Relaxed surfaces of NiIr3Si2 (P21/m)

Miller indices refer to the conventional cell with roughly a = 5.2 Å, b = 3.9 Å, c = 7.5 Å, beta = 90.5°. A slab's termination, or an adsorbate's site, needn't be the most stable one. Unless it was free, the lattice is the bulk crystal's, which may come from another functional.

A (210) slab (30 Ir, 10 Ni and 20 Si atoms), relaxed in r2SCAN:
60
Lattice="7.5002 0 0 -0.1327 9.447 0 0 0 23.937" pbc="T T F"
Si 2.731 1.277 7.225
Ir 2.068 8.414 7.341
Ni 1.315 3.555 7.358
Si 0.648 5.83 7.42
Ir 0.286 0.957 7.59
Ir 3.006 5.639 7.606
Ir 4.089 3.142 7.827
Si 4.395 7.59 7.804
Ir 6.895 7.807 7.849
Ir 5.096 0.47 7.925
Si 6.473 2.945 7.889
Ni 5.762 5.32 7.984
Ir 1.974 2.151 9.416
Ni 1.455 6.819 9.408
Si 0.562 9.093 9.538
Ir 0.252 4.38 9.571
Si 2.899 4.382 9.554
Ir 2.965 9.048 9.73
Si 4.335 1.667 9.944
Si 6.644 6.473 9.94
Ir 4.25 6.52 9.978
Ir 6.864 1.698 10.164
Ni 5.758 8.706 10.164
Ir 5.206 3.915 10.309
Ni 1.563 0.655 11.531
Ir 2.086 5.472 11.508
Si 0.718 3.005 11.673
Ir 0.341 7.694 11.653
Si 2.969 7.74 11.672
Ir 3.102 2.868 11.856
Ir 4.399 0.42 12.081
Si 6.782 0.283 12.264
Si 4.399 4.995 12.265
Ir 7.026 5.042 12.284
Ni 5.937 2.633 12.406
Ir 5.281 7.263 12.429
Ir 2.162 8.821 13.628
Ir 0.636 1.59 13.773
Ni 1.61 4.029 13.773
Si 3.165 1.621 13.993
Ir 3.118 6.215 13.959
Si 0.723 6.262 13.997
Ir 4.403 3.687 14.207
Si 6.806 3.642 14.399
Si 4.468 8.353 14.383
Ir 7.115 8.355 14.366
Ir 5.526 1.137 14.521
Ni 5.912 5.916 14.529
Si 1.027 0.343 16.048
Ir 2.405 2.818 16.012
Ni 1.605 7.415 15.953
Ir 3.412 0.147 16.11
Ir 0.473 4.928 16.088
Si 2.972 5.146 16.133
Ir 7.214 2.331 16.347
Ir 4.362 7.096 16.331
Si 6.72 6.905 16.517
Ir 5.299 4.322 16.596
Ni 6.053 9.18 16.579
Si 4.769 2.011 16.712

A (013) slab (30 Ir, 10 Ni and 20 Si atoms), relaxed in r2SCAN:
60
Lattice="5.2092 0 0 0.1911 14.0002 0 0 0 23.3526" pbc="T T F"
Ni 0.189 13.303 7.291
Si 1.408 1.749 7.37
Ir 2.367 6.278 7.41
Si 0.928 8.663 7.404
Ir 4.2 1.821 7.512
Ir 0.763 4.155 7.452
Si 3.621 4.257 7.531
Ir 1.57 11.043 7.461
Si 4.036 11.344 7.469
Ni 4.946 6.637 7.638
Ir 2.772 13.612 7.644
Ir 3.556 8.883 7.675
Ir 2.435 2.995 9.309
Si 0.925 5.416 9.423
Ni 0.2 9.947 9.365
Si 1.652 12.448 9.435
Ir 0.71 0.794 9.53
Ir 1.677 7.721 9.531
Si 3.537 0.868 9.578
Ir 4.476 12.473 9.581
Si 4.332 7.869 9.655
Ni 4.977 3.313 9.784
Ir 3.57 5.593 9.794
Ir 2.753 10.304 9.824
Ir 2.652 13.668 11.347
Ni 0.218 6.64 11.433
Si 0.918 2.107 11.532
Ir 1.643 4.396 11.526
Si 1.623 9.116 11.621
Ir 0.958 11.486 11.638
Ir 4.442 9.171 11.715
Si 3.777 11.541 11.732
Ir 3.566 2.26 11.826
Si 4.291 4.549 11.821
Ni 4.991 0.017 11.92
Ir 2.749 6.989 12.006
Ir 2.647 10.353 13.528
Ir 1.639 1.064 13.559
Ni 0.232 3.343 13.569
Si 1.069 12.787 13.698
Si 1.673 5.789 13.775
Ir 4.499 5.863 13.823
Ir 0.924 8.183 13.772
Ir 3.724 12.936 13.821
Si 4.284 1.24 13.93
Si 3.749 8.209 13.917
Ir 2.774 3.661 14.044
Ni 5.201 10.709 13.988
Ni 0.264 0.019 15.715
Ir 2.628 7.045 15.709
Ir 1.844 11.774 15.678
Si 1.588 2.399 15.822
Ir 1.009 4.836 15.84
Ir 2.842 0.379 15.942
Ir 4.446 2.502 15.901
Si 1.364 9.312 15.884
Ir 3.83 9.614 15.891
Si 4.473 11.993 15.948
Si 3.801 4.908 15.983
Ni 5.211 7.353 16.062

A (100) slab (12 Ir, 4 Ni and 8 Si atoms), relaxed in r2SCAN:
24
Lattice="3.9411 0 0 0 7.5002 0 0 0 24.5444" pbc="T T F"
Ir 0.985 5.506 7.372
Si 2.956 6.712 7.938
Si 0.985 3.107 8.052
Ir 0.985 0.66 8.287
Ir 2.956 4.279 8.86
Ni 2.956 1.673 9.573
Ni 0.985 5.897 9.851
Ir 0.985 3.105 10.497
Si 0.985 0.675 10.669
Si 2.956 4.457 11.194
Ir 2.956 7.008 11.351
Ir 2.956 2.14 12.206
Ir 0.985 5.228 12.338
Ir 0.985 0.359 13.194
Si 0.985 2.91 13.35
Si 2.956 6.692 13.875
Ir 2.956 4.263 14.047
Ni 2.956 1.471 14.693
Ni 0.985 5.695 14.971
Ir 0.985 3.089 15.684
Ir 2.956 6.708 16.258
Si 2.956 4.26 16.493
Si 0.985 0.656 16.607
Ir 2.956 1.861 17.173

A (001) slab (12 Ir, 4 Ni and 8 Si atoms), relaxed in r2SCAN:
24
Lattice="3.9411 0 0 0 5.2092 0 0 0 28.1252" pbc="T T F"
Ir 0.985 0.872 7.324
Si 0.985 3.719 7.418
Ir 2.956 2.494 8.052
Ni 2.956 4.981 8.641
Si 0.985 0.895 9.609
Ir 0.985 3.586 9.904
Ir 2.956 1.688 10.725
Si 2.956 4.297 11.07
Ni 0.985 0.233 11.887
Ir 0.985 2.766 12.51
Si 2.956 1.62 13.303
Ir 2.956 4.459 13.472
Ir 0.985 0.941 14.653
Si 0.985 3.78 14.823
Ir 2.956 2.634 15.616
Ni 2.956 5.168 16.238
Si 0.985 1.104 17.055
Ir 0.985 3.712 17.4
Ir 2.956 1.814 18.221
Si 2.956 4.505 18.516
Ni 0.985 0.42 19.485
Ir 0.985 2.906 20.073
Si 2.956 1.682 20.707
Ir 2.956 4.528 20.801
